Relaxed structures from a DFT study of interstitial F at the coincidence interface of tetragonal MoSi2(110) with N-terminated TiN(111)

They can include metastable forms and reference structures, such as a clean host or a free molecule. Learned potentials proposed many of the starting structures, and made any amorphous part.

A slab (FMo26N36Si52Ti27, net moment 1.7 μB), relaxed in r2SCAN with the first 30 atoms held:
142
Lattice="9.0347 0 0 4.4959 7.8367 0 0 0 35.65" pbc="T T F"
Ti 1.481 0.875 12.351
Ti 4.508 0.895 12.445
Ti 7.517 0.874 12.396
Ti 2.994 3.488 12.399
Ti 5.972 3.499 12.375
Ti 9.009 3.476 12.351
Ti 4.486 6.066 12.375
Ti 10.533 6.091 12.445
Ti 7.482 6.087 12.453
N 2.892 0.066 13.424
N 4.514 2.606 13.414
N 9.011 5.101 13.424
N 6.029 5.245 13.409
N 12.02 5.245 13.414
N 6.098 0.053 13.511
N 10.524 2.616 13.512
N 0.005 0.003 13.567
N 7.52 2.629 13.567
Mo 9.047 1.76 15.047
Si 2.433 0.372 15.161
Si 6.674 0.386 15.235
Si 2.192 3.023 15.203
Si 6.799 3.035 15.232
Si 9.047 4.551 15.161
Si 4.495 7.013 15.232
Mo 4.515 1.828 15.449
Mo 11.346 5.633 15.449
Mo 6.718 5.645 15.455
Si 4.536 4.381 15.595
Si 8.975 6.952 15.67
N 2.998 0.001 6.501
N 6.01 0.002 6.505
N 9.02 0.001 6.502
N 4.497 2.613 6.504
N 7.507 2.613 6.502
N 10.519 2.613 6.5
N 5.995 5.226 6.502
N 9.007 5.226 6.501
N 12.018 5.227 6.504
Ti 2.991 1.741 7.241
Ti 6 1.741 7.247
Ti 9.014 1.741 7.234
Ti 4.49 4.354 7.247
Ti 7.501 4.354 7.242
Ti 10.512 4.355 7.241
Ti 5.988 6.966 7.242
Ti 9 6.966 7.247
Ti 12.01 6.965 7.247
N 1.497 0.873 8.787
N 4.506 0.868 8.789
N 7.514 0.873 8.792
N 2.989 3.485 8.782
N 6.004 3.486 8.78
N 9.016 3.49 8.787
N 4.491 6.099 8.78
N 7.51 6.103 8.783
N 10.509 6.103 8.789
Ti 3.012 0.008 9.9
Ti 6.017 0.006 9.921
Ti 9.022 0 9.893
Ti 4.508 2.617 9.909
Ti 7.507 2.615 9.893
Ti 10.533 2.622 9.878
Ti 6.01 5.234 9.898
Ti 9.019 5.235 9.9
Ti 12.027 5.234 9.909
N 2.994 1.748 11.124
N 6.013 1.745 11.138
N 9.014 1.741 11.129
N 7.511 4.358 11.121
N 10.519 4.354 11.124
N 5.997 6.973 11.121
N 12.019 6.974 11.138
N 4.494 4.357 11.15
N 9.01 6.972 11.154
Si 10.126 2.385 17.501
Si 3.378 1.129 17.616
Si 7.935 1.116 17.559
Si 5.643 2.396 17.617
Mo 7.901 3.699 17.587
Si 10.174 4.995 17.615
Si 12.401 6.328 17.617
Mo 5.619 7.639 17.587
Mo 3.365 3.703 17.665
Si 5.654 5.029 17.669
Si 7.863 6.308 17.709
Mo 10.167 7.642 17.657
Si 2.241 0.446 19.87
Si 6.776 0.446 19.892
Mo 4.518 1.746 19.887
Mo 9.035 1.754 19.864
Si 2.257 3.061 19.884
Si 6.791 3.064 19.858
Si 4.483 4.35 19.889
Si 9.015 4.348 19.869
Mo 6.761 5.669 19.89
Mo 11.277 5.676 19.886
Si 4.518 6.993 19.859
Si 9.039 6.989 19.898
Si 3.397 1.109 22.147
Si 7.923 1.109 22.128
Si 5.632 2.402 22.14
Si 10.151 2.398 22.148
Mo 3.379 3.711 22.143
Mo 7.898 3.71 22.132
Si 10.168 5.022 22.143
Si 12.402 6.317 22.134
Mo 5.63 7.63 22.137
Mo 10.149 7.631 22.144
Si 5.643 5.022 22.162
Si 7.876 6.317 22.153
Si 2.26 0.434 24.431
Si 6.789 0.45 24.395
Mo 4.516 1.762 24.399
Mo 9.036 1.759 24.389
Si 6.772 3.064 24.402
Si 4.495 4.364 24.44
Si 8.992 4.358 24.4
Mo 6.758 5.665 24.399
Mo 11.283 5.669 24.4
Si 4.513 6.98 24.403
Si 9.035 6.989 24.404
Si 2.26 3.059 24.45
Si 5.646 2.421 26.647
Mo 7.881 3.727 26.616
Si 10.126 5.066 26.558
Mo 5.645 7.603 26.603
Mo 10.182 7.631 26.585
Si 3.519 1.063 26.688
Si 7.913 1.104 26.682
Si 10.09 2.302 26.688
Mo 3.379 3.748 26.692
Si 5.62 5.022 26.745
Si 7.901 6.345 26.72
Si 12.431 6.334 26.664
Mo 9.902 3.819 28.646
Si 10.024 6.273 28.648
Mo 2.384 1.705 28.709
Si 7.735 5.051 28.835
Si 6.573 7.021 28.803
Si 3.272 4.069 29.089
F 4.149 4.88 30.16

A slab (FMo26N36Si52Ti27), relaxed in r2SCAN with the first 30 atoms held:
142
Lattice="9.0347 0 0 4.4959 7.8367 0 0 0 35.65" pbc="T T F"
Ti 1.481 0.875 12.351
Ti 4.508 0.895 12.445
Ti 7.517 0.874 12.396
Ti 2.994 3.488 12.399
Ti 5.972 3.499 12.375
Ti 9.009 3.476 12.351
Ti 4.486 6.066 12.375
Ti 10.533 6.091 12.445
Ti 7.482 6.087 12.453
N 2.892 0.066 13.424
N 4.514 2.606 13.414
N 9.011 5.101 13.424
N 6.029 5.245 13.409
N 12.02 5.245 13.414
N 6.098 0.053 13.511
N 10.524 2.616 13.512
N 0.005 0.003 13.567
N 7.52 2.629 13.567
Mo 9.047 1.76 15.047
Si 2.433 0.372 15.161
Si 6.674 0.386 15.235
Si 2.192 3.023 15.203
Si 6.799 3.035 15.232
Si 9.047 4.551 15.161
Si 4.495 7.013 15.232
Mo 4.515 1.828 15.449
Mo 11.346 5.633 15.449
Mo 6.718 5.645 15.455
Si 4.536 4.381 15.595
Si 8.975 6.952 15.67
N 2.998 0.002 6.501
N 6.01 0.002 6.505
N 9.02 0.001 6.502
N 4.497 2.613 6.504
N 7.507 2.613 6.502
N 10.519 2.614 6.5
N 5.996 5.226 6.502
N 9.007 5.226 6.501
N 12.018 5.227 6.504
Ti 2.991 1.741 7.242
Ti 6 1.741 7.247
Ti 9.014 1.741 7.233
Ti 4.49 4.354 7.247
Ti 7.501 4.354 7.242
Ti 10.512 4.355 7.242
Ti 5.989 6.966 7.242
Ti 9 6.966 7.247
Ti 12.009 6.965 7.248
N 1.497 0.873 8.787
N 4.506 0.868 8.789
N 7.514 0.873 8.792
N 2.989 3.485 8.782
N 6.004 3.486 8.78
N 9.016 3.491 8.787
N 4.491 6.099 8.78
N 7.51 6.104 8.783
N 10.509 6.103 8.789
Ti 3.012 0.008 9.9
Ti 6.017 0.006 9.92
Ti 9.022 0 9.893
Ti 4.508 2.617 9.909
Ti 7.507 2.615 9.893
Ti 10.533 2.622 9.878
Ti 6.01 5.234 9.899
Ti 9.019 5.235 9.899
Ti 12.027 5.234 9.91
N 2.994 1.748 11.124
N 6.013 1.745 11.138
N 9.014 1.742 11.129
N 7.511 4.358 11.121
N 10.519 4.354 11.124
N 5.997 6.973 11.121
N 12.019 6.974 11.139
N 4.494 4.357 11.15
N 9.01 6.972 11.154
Si 10.126 2.385 17.499
Si 3.378 1.129 17.615
Si 7.935 1.116 17.558
Si 5.642 2.396 17.616
Mo 7.901 3.698 17.588
Si 10.174 4.995 17.615
Si 12.4 6.328 17.616
Mo 5.619 7.639 17.589
Mo 3.365 3.703 17.666
Si 5.655 5.029 17.669
Si 7.862 6.307 17.709
Mo 10.166 7.641 17.657
Si 2.241 0.445 19.869
Si 6.775 0.444 19.89
Mo 4.518 1.746 19.888
Mo 9.034 1.754 19.865
Si 2.258 3.061 19.883
Si 6.79 3.064 19.857
Si 4.483 4.35 19.889
Si 9.015 4.348 19.869
Mo 6.761 5.669 19.893
Mo 11.277 5.676 19.888
Si 4.518 6.992 19.859
Si 9.038 6.988 19.898
Si 3.399 1.107 22.145
Si 7.92 1.107 22.116
Si 5.632 2.402 22.14
Si 10.152 2.398 22.143
Mo 3.38 3.711 22.146
Mo 7.896 3.711 22.136
Si 10.168 5.025 22.142
Si 12.403 6.317 22.134
Mo 5.629 7.629 22.138
Mo 10.147 7.631 22.148
Si 5.643 5.023 22.168
Si 7.875 6.317 22.157
Si 2.261 0.427 24.421
Si 6.786 0.45 24.392
Mo 9.034 1.748 24.375
Mo 4.515 1.759 24.402
Si 2.275 3.07 24.431
Si 6.767 3.06 24.404
Si 8.994 4.366 24.397
Mo 6.751 5.669 24.421
Mo 11.283 5.669 24.399
Si 4.51 6.978 24.41
Si 9.036 6.986 24.417
Si 4.497 4.361 24.458
Si 10.084 2.384 26.548
Mo 7.87 3.737 26.591
Si 10.145 5.07 26.567
Mo 10.189 7.638 26.592
Mo 5.646 7.651 26.62
Si 3.56 1.064 26.679
Si 7.901 1.131 26.698
Si 5.647 2.432 26.675
Mo 3.361 3.73 26.725
Si 12.432 6.335 26.675
Si 5.619 5.026 26.782
Si 7.896 6.377 26.751
Mo 2.155 1.478 28.532
Mo 9.816 3.716 28.574
Si 9.836 6.253 28.625
Si 7.634 5.1 28.815
Si 6.104 6.858 29.09
Si 3.127 3.753 29.179
F 4.828 6.412 29.99

A slab (FMo26N36Si52Ti27, net moment 1 μB), relaxed in r2SCAN with the first 30 atoms held:
142
Lattice="9.0347 0 0 4.4959 7.8367 0 0 0 35.65" pbc="T T F"
Ti 1.481 0.875 12.351
Ti 4.508 0.895 12.445
Ti 7.517 0.874 12.396
Ti 2.994 3.488 12.399
Ti 5.972 3.499 12.375
Ti 9.009 3.476 12.351
Ti 4.486 6.066 12.375
Ti 10.533 6.091 12.445
Ti 7.482 6.087 12.453
N 2.892 0.066 13.424
N 4.514 2.606 13.414
N 9.011 5.101 13.424
N 6.029 5.245 13.409
N 12.02 5.245 13.414
N 6.098 0.053 13.511
N 10.524 2.616 13.512
N 0.005 0.003 13.567
N 7.52 2.629 13.567
Mo 9.047 1.76 15.047
Si 2.433 0.372 15.161
Si 6.674 0.386 15.235
Si 2.192 3.023 15.203
Si 6.799 3.035 15.232
Si 9.047 4.551 15.161
Si 4.495 7.013 15.232
Mo 4.515 1.828 15.449
Mo 11.346 5.633 15.449
Mo 6.718 5.645 15.455
Si 4.536 4.381 15.595
Si 8.975 6.952 15.67
F 5.999 1.737 3.907
Ti 6.002 1.741 5.669
N 4.48 2.628 6.387
N 7.527 2.627 6.383
N 10.508 7.819 6.391
N 3.001 0.003 6.513
N 9.023 0.002 6.512
N 10.521 2.603 6.521
N 5.998 5.231 6.513
N 8.997 5.236 6.524
N 12.03 5.235 6.526
Ti 8.977 1.75 7.216
Ti 3.033 1.75 7.226
Ti 4.506 4.321 7.23
Ti 7.489 4.32 7.223
Ti 9.027 7.001 7.236
Ti 11.988 6.997 7.231
Ti 10.514 4.357 7.251
Ti 5.99 6.97 7.272
N 7.571 0.843 8.849
N 1.498 0.863 8.804
N 3.01 3.472 8.76
N 8.998 3.478 8.765
N 6.004 3.554 8.84
N 4.503 6.105 8.797
N 7.5 6.11 8.805
N 10.51 6.123 8.766
N 4.453 0.838 8.85
Ti 4.535 2.595 9.844
Ti 7.481 2.598 9.822
Ti 3.016 0.004 9.905
Ti 6.021 0.033 9.861
Ti 1.502 2.605 9.876
Ti 6.018 5.233 9.898
Ti 9.014 5.24 9.907
Ti 12.037 5.241 9.913
Ti 13.521 7.829 9.894
N 6.015 1.746 11.121
N 9.017 1.747 11.132
N 2.994 1.754 11.124
N 7.52 4.353 11.122
N 10.521 4.352 11.112
N 5.995 6.975 11.146
N 12.014 6.969 11.139
N 4.49 4.352 11.152
N 9.016 6.964 11.159
Si 10.125 2.385 17.501
Si 3.378 1.128 17.615
Si 7.934 1.116 17.56
Si 5.642 2.396 17.616
Mo 7.901 3.697 17.588
Si 10.173 4.995 17.614
Si 12.4 6.328 17.616
Mo 5.618 7.639 17.588
Mo 3.364 3.702 17.666
Si 5.654 5.028 17.669
Si 7.862 6.307 17.71
Mo 10.165 7.641 17.658
Si 2.241 0.445 19.867
Si 6.774 0.445 19.891
Mo 4.517 1.745 19.889
Mo 9.034 1.753 19.866
Si 2.258 3.062 19.884
Si 6.789 3.064 19.857
Si 9.013 4.349 19.867
Si 4.483 4.35 19.889
Mo 6.759 5.67 19.892
Mo 11.275 5.676 19.887
Si 4.516 6.991 19.859
Si 9.036 6.988 19.901
Si 3.397 1.109 22.144
Si 7.916 1.107 22.121
Si 5.631 2.402 22.143
Si 10.152 2.399 22.141
Mo 3.381 3.712 22.144
Mo 7.893 3.713 22.131
Si 10.165 5.024 22.138
Si 12.399 6.315 22.136
Mo 5.63 7.627 22.137
Mo 10.145 7.63 22.148
Si 5.642 5.021 22.17
Si 7.872 6.315 22.165
Si 2.266 0.437 24.423
Si 6.776 0.446 24.413
Mo 4.508 1.768 24.402
Mo 9.027 1.76 24.364
Si 2.272 3.071 24.437
Si 6.764 3.068 24.403
Si 8.996 4.351 24.38
Mo 6.763 5.666 24.432
Mo 11.286 5.658 24.397
Si 4.518 6.982 24.379
Si 9.034 6.991 24.414
Si 4.496 4.363 24.473
Si 10.063 5.108 26.539
Si 10.139 2.291 26.556
Mo 7.92 3.698 26.611
Si 12.469 6.352 26.621
Mo 5.633 7.617 26.567
Mo 10.196 7.625 26.568
Si 3.544 1.063 26.708
Si 7.919 1.098 26.677
Si 5.643 2.411 26.657
Mo 3.338 3.752 26.739
Si 7.895 6.392 26.795
Si 5.642 5.016 26.902
Mo 9.808 3.694 28.551
Si 11.117 5.815 28.618
Mo 2.205 1.604 28.662
Si 7.639 4.936 28.84
Si 6.436 6.866 28.82
Si 3.273 3.784 29.267

A slab (Mo26N36Si52Ti27, net moment 1 μB), relaxed in r2SCAN with the first 30 atoms held:
141
Lattice="9.0347 0 0 4.4959 7.8367 0 0 0 35.65" pbc="T T F"
Ti 1.481 0.875 12.351
Ti 4.508 0.895 12.445
Ti 7.517 0.874 12.396
Ti 2.994 3.488 12.399
Ti 5.972 3.499 12.375
Ti 9.009 3.476 12.351
Ti 4.486 6.066 12.375
Ti 10.533 6.091 12.445
Ti 7.482 6.087 12.453
N 2.892 0.066 13.424
N 4.514 2.606 13.414
N 9.011 5.101 13.424
N 6.029 5.245 13.409
N 12.02 5.245 13.414
N 6.098 0.053 13.511
N 10.524 2.616 13.512
N 0.005 0.003 13.567
N 7.52 2.629 13.567
Mo 9.047 1.76 15.047
Si 2.433 0.372 15.161
Si 6.674 0.386 15.235
Si 2.192 3.023 15.203
Si 6.799 3.035 15.232
Si 9.047 4.551 15.161
Si 4.495 7.013 15.232
Mo 4.515 1.828 15.449
Mo 11.346 5.633 15.449
Mo 6.718 5.645 15.455
Si 4.536 4.381 15.595
Si 8.975 6.952 15.67
Ti 6.004 1.742 5.819
N 4.495 2.621 6.39
N 7.515 2.62 6.385
N 10.509 7.835 6.393
N 3.002 0.004 6.51
N 9.025 0.003 6.51
N 10.522 2.595 6.52
N 5.999 5.231 6.51
N 8.992 5.239 6.521
N 12.037 5.239 6.523
Ti 3.015 1.736 7.267
Ti 8.999 1.736 7.255
Ti 4.51 4.347 7.271
Ti 7.488 4.346 7.264
Ti 10.515 4.357 7.27
Ti 5.992 6.97 7.299
Ti 9.005 6.989 7.275
Ti 12.012 6.985 7.272
N 3.008 3.475 8.748
N 4.448 0.834 8.839
N 7.574 0.84 8.839
N 1.498 0.868 8.778
N 9 3.481 8.753
N 6.004 3.559 8.828
N 4.497 6.103 8.769
N 7.505 6.108 8.775
N 10.51 6.121 8.753
Ti 7.48 2.598 9.843
Ti 3.015 0.006 9.924
Ti 6.018 0.036 9.874
Ti 1.497 2.609 9.896
Ti 4.535 2.599 9.861
Ti 6.014 5.233 9.917
Ti 9.016 5.239 9.921
Ti 12.034 5.238 9.925
Ti 13.518 7.833 9.915
N 6.014 1.746 11.124
N 9.015 1.748 11.131
N 2.995 1.754 11.125
N 7.519 4.353 11.123
N 10.521 4.353 11.117
N 5.995 6.974 11.144
N 12.012 6.97 11.141
N 4.49 4.351 11.152
N 9.015 6.965 11.157
Si 10.125 2.385 17.5
Si 3.378 1.128 17.615
Si 7.934 1.115 17.559
Si 5.642 2.395 17.616
Mo 7.9 3.697 17.588
Si 10.173 4.994 17.614
Si 12.4 6.328 17.616
Mo 5.618 7.638 17.588
Mo 3.365 3.702 17.666
Si 5.654 5.028 17.669
Si 7.862 6.307 17.71
Mo 10.165 7.641 17.658
Si 2.241 0.445 19.867
Si 6.774 0.444 19.89
Mo 4.518 1.745 19.889
Mo 9.034 1.752 19.866
Si 2.258 3.061 19.883
Si 6.789 3.063 19.857
Si 4.484 4.35 19.889
Si 9.013 4.348 19.867
Mo 6.759 5.669 19.892
Mo 11.275 5.676 19.887
Si 4.516 6.991 19.859
Si 9.036 6.988 19.901
Si 3.397 1.108 22.144
Si 7.916 1.106 22.121
Si 5.631 2.401 22.143
Si 10.152 2.398 22.141
Mo 3.382 3.711 22.144
Mo 7.893 3.712 22.131
Si 10.165 5.023 22.138
Si 12.399 6.314 22.135
Mo 5.63 7.627 22.137
Mo 10.145 7.63 22.148
Si 5.642 5.02 22.17
Si 7.872 6.314 22.165
Si 2.266 0.436 24.424
Si 6.776 0.446 24.413
Mo 4.509 1.768 24.402
Mo 9.027 1.76 24.364
Si 2.272 3.07 24.437
Si 6.764 3.067 24.403
Si 8.996 4.351 24.379
Mo 6.763 5.665 24.432
Mo 11.286 5.657 24.396
Si 4.518 6.982 24.379
Si 9.034 6.991 24.413
Si 4.497 4.362 24.472
Si 10.062 5.106 26.536
Si 10.14 2.29 26.557
Mo 7.921 3.697 26.611
Si 12.469 6.351 26.619
Mo 5.634 7.616 26.567
Mo 10.197 7.624 26.568
Si 3.545 1.064 26.708
Si 7.92 1.098 26.677
Si 5.643 2.41 26.657
Mo 3.338 3.753 26.738
Si 7.896 6.392 26.794
Si 5.642 5.016 26.902
Mo 9.808 3.696 28.55
Si 11.11 5.821 28.616
Mo 2.21 1.61 28.664
Si 7.641 4.938 28.84
Si 6.441 6.871 28.82
Si 3.273 3.794 29.266

A slab (FMo26N36Si52Ti27, net moment 0.8 μB), relaxed in r2SCAN with the first 30 atoms held:
142
Lattice="9.0347 0 0 4.4959 7.8367 0 0 0 35.65" pbc="T T F"
Ti 1.481 0.875 12.351
Ti 4.508 0.895 12.445
Ti 7.517 0.874 12.396
Ti 2.994 3.488 12.399
Ti 5.972 3.499 12.375
Ti 9.009 3.476 12.351
Ti 4.486 6.066 12.375
Ti 10.533 6.091 12.445
Ti 7.482 6.087 12.453
N 2.892 0.066 13.424
N 4.514 2.606 13.414
N 9.011 5.101 13.424
N 6.029 5.245 13.409
N 12.02 5.245 13.414
N 6.098 0.053 13.511
N 10.524 2.616 13.512
N 0.005 0.003 13.567
N 7.52 2.629 13.567
Mo 9.047 1.76 15.047
Si 2.433 0.372 15.161
Si 6.674 0.386 15.235
Si 2.192 3.023 15.203
Si 6.799 3.035 15.232
Si 9.047 4.551 15.161
Si 4.495 7.013 15.232
Mo 4.515 1.828 15.449
Mo 11.346 5.633 15.449
Mo 6.718 5.645 15.455
Si 4.536 4.381 15.595
Si 8.975 6.952 15.67
N 2.998 0.001 6.501
N 6.01 0.002 6.505
N 9.02 0.001 6.502
N 4.497 2.613 6.504
N 7.507 2.613 6.502
N 10.519 2.613 6.5
N 5.995 5.226 6.502
N 9.007 5.226 6.501
N 12.018 5.227 6.504
Ti 2.991 1.741 7.241
Ti 6 1.741 7.247
Ti 9.014 1.741 7.234
Ti 4.49 4.354 7.247
Ti 7.501 4.354 7.242
Ti 10.512 4.355 7.241
Ti 5.988 6.966 7.242
Ti 9 6.966 7.247
Ti 12.009 6.965 7.247
N 1.497 0.873 8.787
N 4.506 0.868 8.789
N 7.514 0.873 8.792
N 2.989 3.485 8.782
N 6.004 3.487 8.78
N 9.016 3.49 8.787
N 4.491 6.099 8.78
N 7.51 6.103 8.783
N 10.509 6.103 8.789
Ti 3.012 0.008 9.9
Ti 6.017 0.006 9.921
Ti 9.022 0 9.893
Ti 4.508 2.616 9.909
Ti 7.507 2.615 9.893
Ti 10.534 2.622 9.878
Ti 6.01 5.234 9.898
Ti 9.019 5.235 9.9
Ti 12.027 5.234 9.909
N 2.994 1.748 11.124
N 6.013 1.745 11.138
N 9.014 1.741 11.129
N 7.511 4.358 11.121
N 10.519 4.354 11.124
N 5.997 6.973 11.121
N 12.019 6.974 11.138
N 4.494 4.357 11.15
N 9.01 6.972 11.154
Si 10.127 2.384 17.5
Si 3.379 1.127 17.616
Si 7.935 1.114 17.562
Si 5.644 2.395 17.617
Mo 7.902 3.697 17.585
Si 10.174 4.993 17.615
Si 12.402 6.327 17.617
Mo 5.62 7.638 17.586
Mo 3.366 3.701 17.665
Si 5.655 5.027 17.67
Si 7.864 6.307 17.711
Mo 10.167 7.64 17.656
Si 2.243 0.444 19.869
Si 6.777 0.443 19.892
Mo 4.52 1.742 19.886
Mo 9.036 1.751 19.863
Si 2.259 3.058 19.886
Si 6.79 3.061 19.859
Si 4.486 4.348 19.891
Si 9.016 4.346 19.868
Mo 6.762 5.667 19.889
Mo 11.277 5.674 19.884
Si 4.518 6.989 19.861
Si 9.039 6.986 19.903
Si 3.401 1.105 22.142
Si 7.918 1.101 22.12
Si 5.637 2.399 22.149
Mo 3.386 3.709 22.137
Mo 7.893 3.714 22.124
Si 10.17 5.02 22.135
Si 12.405 6.313 22.142
Mo 5.635 7.619 22.131
Mo 10.151 7.629 22.148
Si 10.154 2.396 22.156
Si 5.644 5.017 22.17
Si 7.878 6.313 22.163
Mo 9.046 1.763 24.333
Si 2.266 0.433 24.418
Si 6.792 0.446 24.446
Mo 4.514 1.764 24.4
Si 6.78 3.049 24.407
Si 2.272 3.063 24.44
Si 9.001 4.346 24.37
Mo 6.766 5.662 24.425
Mo 11.292 5.654 24.394
Si 4.515 6.993 24.388
Si 9.041 6.986 24.413
Si 4.501 4.36 24.468
Si 10.065 5.086 26.523
Si 10.081 2.252 26.553
Si 5.679 2.382 26.632
Mo 7.918 3.706 26.598
Si 12.465 6.378 26.607
Mo 5.642 7.598 26.567
Mo 10.185 7.608 26.576
Si 3.538 1.058 26.679
Mo 3.338 3.744 26.728
Si 7.894 6.37 26.77
Si 5.63 5.002 26.874
Si 7.899 1.089 27.215
Mo 9.796 3.67 28.55
Mo 2.228 1.598 28.643
Si 11.096 5.78 28.603
Si 7.636 4.922 28.836
Si 6.456 6.859 28.809
F 7.809 1.075 28.862
Si 3.277 3.784 29.249

A slab (FMo26N36Si52Ti27, net moment 1 μB), relaxed in r2SCAN with the first 30 atoms held:
142
Lattice="9.0347 0 0 4.4959 7.8367 0 0 0 35.65" pbc="T T F"
Ti 1.481 0.875 12.351
Ti 4.508 0.895 12.445
Ti 7.517 0.874 12.396
Ti 2.994 3.488 12.399
Ti 5.972 3.499 12.375
Ti 9.009 3.476 12.351
Ti 4.486 6.066 12.375
Ti 10.533 6.091 12.445
Ti 7.482 6.087 12.453
N 2.892 0.066 13.424
N 4.514 2.606 13.414
N 9.011 5.101 13.424
N 6.029 5.245 13.409
N 12.02 5.245 13.414
N 6.098 0.053 13.511
N 10.524 2.616 13.512
N 0.005 0.003 13.567
N 7.52 2.629 13.567
Mo 9.047 1.76 15.047
Si 2.433 0.372 15.161
Si 6.674 0.386 15.235
Si 2.192 3.023 15.203
Si 6.799 3.035 15.232
Si 9.047 4.551 15.161
Si 4.495 7.013 15.232
Mo 4.515 1.828 15.449
Mo 11.346 5.633 15.449
Mo 6.718 5.645 15.455
Si 4.536 4.381 15.595
Si 8.975 6.952 15.67
F 9.011 1.74 3.903
Ti 9.013 1.741 5.665
N 7.49 2.624 6.387
N 10.537 2.624 6.383
N 13.517 7.818 6.387
N 3.002 0 6.511
N 6.009 0.001 6.515
N 4.498 2.601 6.525
N 6.007 5.233 6.523
N 9.008 5.23 6.511
N 12.008 5.233 6.525
Ti 2.952 1.746 7.223
Ti 6.041 1.747 7.229
Ti 7.517 4.318 7.223
Ti 10.498 4.318 7.223
Ti 5.965 6.998 7.223
Ti 12.035 6.997 7.229
Ti 4.491 4.355 7.253
Ti 9.001 6.967 7.279
N 1.553 0.842 8.842
N 7.461 0.842 8.848
N 4.508 0.859 8.808
N 2.971 3.474 8.761
N 6.024 3.476 8.759
N 9.017 3.555 8.842
N 4.491 6.122 8.759
N 7.52 6.109 8.804
N 10.502 6.109 8.808
Ti 9.023 0.032 9.824
Ti 7.536 2.6 9.824
Ti 10.507 2.606 9.81
Ti 3.012 0.009 9.905
Ti 6.017 0.006 9.926
Ti 4.508 2.6 9.909
Ti 6.024 5.242 9.898
Ti 9.02 5.234 9.905
Ti 12.013 5.243 9.909
N 9.014 1.742 11.11
N 2.995 1.756 11.124
N 6.013 1.752 11.139
N 4.495 4.357 11.14
N 7.505 4.355 11.122
N 10.527 4.351 11.124
N 5.991 6.969 11.122
N 12.026 6.97 11.139
N 9.012 6.973 11.187
Si 10.125 2.385 17.499
Si 3.378 1.129 17.614
Si 7.934 1.116 17.558
Si 5.642 2.396 17.616
Mo 7.901 3.698 17.589
Si 10.173 4.995 17.614
Si 12.4 6.328 17.616
Mo 5.618 7.64 17.589
Mo 3.365 3.703 17.666
Si 5.655 5.029 17.669
Si 7.862 6.307 17.709
Mo 10.165 7.641 17.658
Si 2.241 0.445 19.867
Si 6.775 0.445 19.89
Mo 4.518 1.746 19.889
Mo 9.034 1.753 19.867
Si 2.258 3.062 19.883
Si 6.789 3.064 19.857
Si 9.014 4.349 19.867
Si 4.484 4.351 19.889
Mo 6.76 5.67 19.892
Mo 11.276 5.676 19.887
Si 4.517 6.992 19.858
Si 9.036 6.988 19.9
Si 3.398 1.109 22.144
Si 7.917 1.107 22.121
Si 5.631 2.402 22.143
Si 10.152 2.399 22.141
Mo 3.382 3.712 22.144
Mo 7.893 3.713 22.131
Si 10.166 5.024 22.138
Si 12.4 6.315 22.135
Mo 5.63 7.627 22.137
Mo 10.145 7.63 22.148
Si 5.642 5.021 22.17
Si 7.873 6.315 22.165
Si 2.266 0.437 24.423
Si 6.777 0.447 24.413
Mo 4.509 1.769 24.402
Mo 9.027 1.761 24.364
Si 2.273 3.071 24.437
Si 6.765 3.068 24.403
Si 8.996 4.352 24.379
Mo 6.763 5.666 24.432
Mo 11.286 5.658 24.397
Si 4.518 6.983 24.378
Si 9.035 6.992 24.413
Si 4.497 4.363 24.473
Si 10.063 5.107 26.538
Si 10.14 2.291 26.556
Mo 7.921 3.698 26.611
Si 12.47 6.352 26.619
Mo 5.634 7.617 26.567
Mo 10.197 7.624 26.568
Si 3.546 1.063 26.708
Si 7.92 1.098 26.676
Si 5.644 2.411 26.657
Mo 3.338 3.753 26.739
Si 7.896 6.392 26.794
Si 5.642 5.016 26.902
Mo 9.808 3.694 28.551
Si 11.116 5.815 28.616
Mo 2.207 1.605 28.662
Si 7.641 4.938 28.84
Si 6.437 6.867 28.819
Si 3.273 3.786 29.267
